Relaxed surfaces of Ta2Te (P4/nmm)

Miller indices refer to the conventional cell with roughly a = 3.5 Å, c = 10.9 Å. A slab's termination, or an adsorbate's site, needn't be the most stable one. Unless it was free, the lattice is the bulk crystal's, which may come from another functional.

A (001) slab (4 Ta and 2 Te atoms), relaxed in r2SCAN+rVV10:
6
Lattice="3.4474 0 0 0 3.4474 0 0 0 22.5416" pbc="T T F"
Te 0.862 0.862 7.457
Ta 2.586 2.586 8.98
Ta 0.862 0.862 10.502
Ta 2.586 2.586 12.04
Ta 0.862 0.862 13.562
Te 2.586 2.586 15.084

A (112) slab (20 Ta and 10 Te atoms), relaxed in r2SCAN+rVV10:
30
Lattice="4.8754 0 0 0 11.9191 0 0 0 26.9235" pbc="T T F"
Te 0 6.036 7.01
Ta 2.438 6.646 8.3
Ta 0 7.944 9.092
Te 2.438 4.068 9.407
Ta 2.438 9.144 9.712
Te 2.438 0.032 10.046
Ta 0 5.422 10.155
Ta 0 10.544 10.319
Ta 2.438 6.761 11.032
Te 0 2.984 11.666
Ta 0 8.225 11.794
Ta 2.438 4.27 12.337
Ta 2.438 9.714 12.388
Ta 0 5.709 13.088
Te 0 11.072 13.053
Ta 2.438 7.161 13.835
Te 2.438 1.798 13.87
Ta 0 3.155 14.535
Ta 0 8.6 14.586
Ta 2.438 4.645 15.13
Te 2.438 9.886 15.257
Ta 0 6.109 15.891
Ta 2.438 2.326 16.605
Ta 2.438 7.448 16.768
Te 0 0.919 16.878
Ta 0 3.726 17.211
Te 0 8.802 17.516
Ta 2.438 4.926 17.832
Ta 0 6.224 18.624
Te 2.438 6.834 19.914

A (111) slab (20 Ta and 10 Te atoms), relaxed in r2SCAN+rVV10:
30
Lattice="4.8754 0 0 2.4377 11.1462 0 0 0 26.086" pbc="T T F"
Te 4.875 6.743 6.909
Ta 2.438 7.671 7.994
Te 4.875 2.126 8.433
Ta 4.875 9.131 8.432
Ta 2.438 10.449 8.74
Ta 2.438 0.802 8.994
Te 2.438 5.444 9.692
Ta 4.875 6.946 10.076
Ta 2.438 8.463 10.607
Ta 4.875 10.072 10.987
Ta 4.875 0.517 11.184
Te 2.438 2.011 11.51
Te 4.875 4.977 12.155
Ta 2.438 6.376 12.481
Ta 4.875 7.954 12.858
Ta 2.438 9.54 13.228
Ta 4.875 11.118 13.605
Te 4.875 1.371 13.931
Te 2.438 4.337 14.576
Ta 4.875 5.831 14.902
Ta 2.438 7.422 15.099
Ta 4.875 9.031 15.479
Ta 2.438 10.548 16.01
Te 2.438 0.904 16.394
Ta 2.438 5.546 17.092
Ta 4.875 7.046 17.346
Te 4.875 4.222 17.652
Ta 2.438 8.364 17.654
Ta 4.875 9.823 18.092
Te 2.438 10.751 19.177

A (110) slab (20 Ta and 10 Te atoms), relaxed in r2SCAN+rVV10:
30
Lattice="4.8754 0 0 0 10.8763 0 0 0 24.6508" pbc="T T F"
Te 0 3.367 6.827
Te 2.438 7.509 6.827
Ta 0 0.678 7.742
Ta 2.438 2.2 7.655
Ta 0 8.677 7.655
Ta 2.438 10.199 7.742
Ta 0 2.419 9.845
Te 2.438 3.956 9.826
Te 0 6.921 9.826
Ta 2.438 8.457 9.845
Ta 2.438 0.825 10.016
Ta 0 10.051 10.016
Ta 0 0.807 12.325
Ta 2.438 2.425 12.325
Te 0 3.856 12.325
Te 2.438 7.021 12.325
Ta 0 8.451 12.325
Ta 2.438 10.069 12.325
Ta 2.438 0.825 14.635
Ta 0 10.051 14.635
Ta 0 2.419 14.806
Te 2.438 3.956 14.825
Te 0 6.921 14.825
Ta 2.438 8.457 14.806
Ta 0 0.678 16.909
Ta 2.438 10.199 16.909
Ta 2.438 2.2 16.996
Ta 0 8.677 16.996
Te 0 3.367 17.823
Te 2.438 7.509 17.823

A (322) slab (44 Ta and 22 Te atoms), relaxed in r2SCAN+rVV10:
66
Lattice="11.4096 0 0 3.1249 12.0306 0 0 0 25.5821" pbc="T T F"
Te 3.401 10.287 6.281
Te 7.66 0.193 7.23
Ta 11.599 9.385 7.8
Te 8.726 4.991 8.02
Ta 2.646 8.683 8.488
Ta 13.239 11.517 8.452
Ta 9.131 2.229 8.607
Te 3.17 1.057 8.847
Ta 4.394 10.832 8.813
Ta 0.421 1.522 9.263
Te 9.198 9.692 9.273
Ta 11.071 4.226 9.391
Ta 10.181 7.034 9.369
Te 4.242 5.718 9.795
Ta 2.389 3.575 9.874
Ta 12.824 6.31 10.033
Ta 10.926 11.702 10.202
Ta 12.019 9.031 10.325
Te 6.94 2.401 10.363
Ta 3.634 8.259 10.832
Ta 14.055 10.912 11.011
Ta 9.834 1.6 11.118
Ta 8.871 4.354 11.111
Te 7.966 7.026 11.224
Te 5.651 10.201 11.266
Ta 1.575 0.828 11.668
Ta 11.951 3.553 11.876
Ta 10.885 6.31 11.957
Ta 9.768 9.053 12.111
Te 8.914 11.771 12.201
Te 3.497 2.822 12.345
Ta 2.675 5.538 12.481
Ta 12.993 8.211 12.767
Ta 11.909 11.005 12.816
Ta 7.693 1.648 13.101
Te 6.871 4.363 13.237
Te 4.579 7.445 13.381
Ta 3.725 10.163 13.471
Ta 10.893 0.875 13.625
Ta 9.826 3.633 13.707
Ta 8.793 6.358 13.914
Te 7.842 9.015 14.316
Te 2.402 0.159 14.358
Ta 1.497 2.831 14.471
Ta 11.944 5.585 14.464
Ta 10.847 8.304 14.571
Ta 9.859 10.957 14.75
Te 3.428 4.785 15.219
Ta 12.884 10.186 15.257
Ta 2.567 7.514 15.38
Ta 8.953 0.876 15.549
Ta 7.979 3.61 15.708
Te 6.126 1.468 15.787
Ta 0.187 0.151 16.213
Ta 10.707 2.96 16.191
Ta 9.947 5.663 16.319
Te 4.295 9.524 16.309
Te 7.198 6.128 16.735
Ta 9.099 8.384 16.769
Ta 12.647 4.957 16.975
Ta 11.663 7.699 17.13
Ta 10.847 10.533 17.094
Te 1.642 2.195 17.562
Ta 13.304 9.832 17.782
Te 2.708 6.993 18.352
Te 10.092 8.929 19.301

A (321) slab (44 Ta and 22 Te atoms), relaxed in r2SCAN+rVV10:
66
Lattice="11.9191 0 0 -4.9856 11.3862 0 0 0 25.3026" pbc="T T F"
Te 8.596 5.524 5.959
Te 0.944 6.464 7.344
Ta -1.499 8.178 7.773
Te 3.026 2.016 8.178
Ta 8.005 7.168 8.187
Te 7.842 1.442 8.324
Ta -1.521 5.455 8.302
Ta 7.941 4.387 8.398
Ta 0.926 3.902 8.625
Ta 10.246 2.758 8.99
Te 4.819 8.462 9.247
Ta 0.583 1.103 9.268
Ta -1.977 10.83 9.407
Te 0.433 9.349 9.48
Ta 4.944 11.288 9.456
Ta 7.368 9.736 9.784
Ta -2.281 8.081 10.228
Ta 0.225 6.664 10.276
Ta 6.753 6.796 10.412
Te 2.561 5.046 10.597
Te 6.325 4.001 10.69
Ta 9.144 5.316 10.753
Ta -0.249 3.853 11.041
Ta 2.21 2.286 11.206
Ta 8.683 2.491 11.246
Te 4.545 0.721 11.484
Ta 11.155 0.98 11.631
Te 3.366 11.094 11.769
Ta -3.226 10.852 11.895
Ta 5.672 9.463 12.075
Ta -0.677 9.377 12.229
Te 1.653 7.767 12.466
Ta 8.146 8.024 12.537
Ta -1.212 6.493 12.766
Te 5.28 6.75 12.837
Ta 7.61 5.14 13.074
Ta 1.261 5.055 13.228
Ta 10.16 3.666 13.408
Te 3.568 3.423 13.533
Ta 0.764 2.151 13.672
Te 7.374 2.41 13.819
Ta 3.236 0.64 14.057
Ta 9.709 0.846 14.097
Ta 7.183 10.665 14.262
Ta -2.21 9.201 14.55
Te 0.608 10.517 14.613
Te 4.373 9.472 14.705
Ta 0.18 7.722 14.891
Ta 6.708 7.853 15.027
Ta -2.705 6.437 15.074
Ta -0.434 4.782 15.519
Ta 1.99 3.23 15.847
Te 6.5 5.168 15.823
Ta 8.91 3.687 15.895
Ta -0.583 2.029 16.034
Te 2.115 6.055 16.056
Ta 1.673 0.373 16.313
Ta 6.008 10.615 16.677
Ta -1.007 10.131 16.905
Te 4.077 1.689 16.979
Ta -3.464 9.062 17.001
Te 8.893 1.116 17.125
Ta -1.072 7.35 17.115
Ta 8.432 6.339 17.53
Te 5.989 8.054 17.959
Te -1.662 8.994 19.343
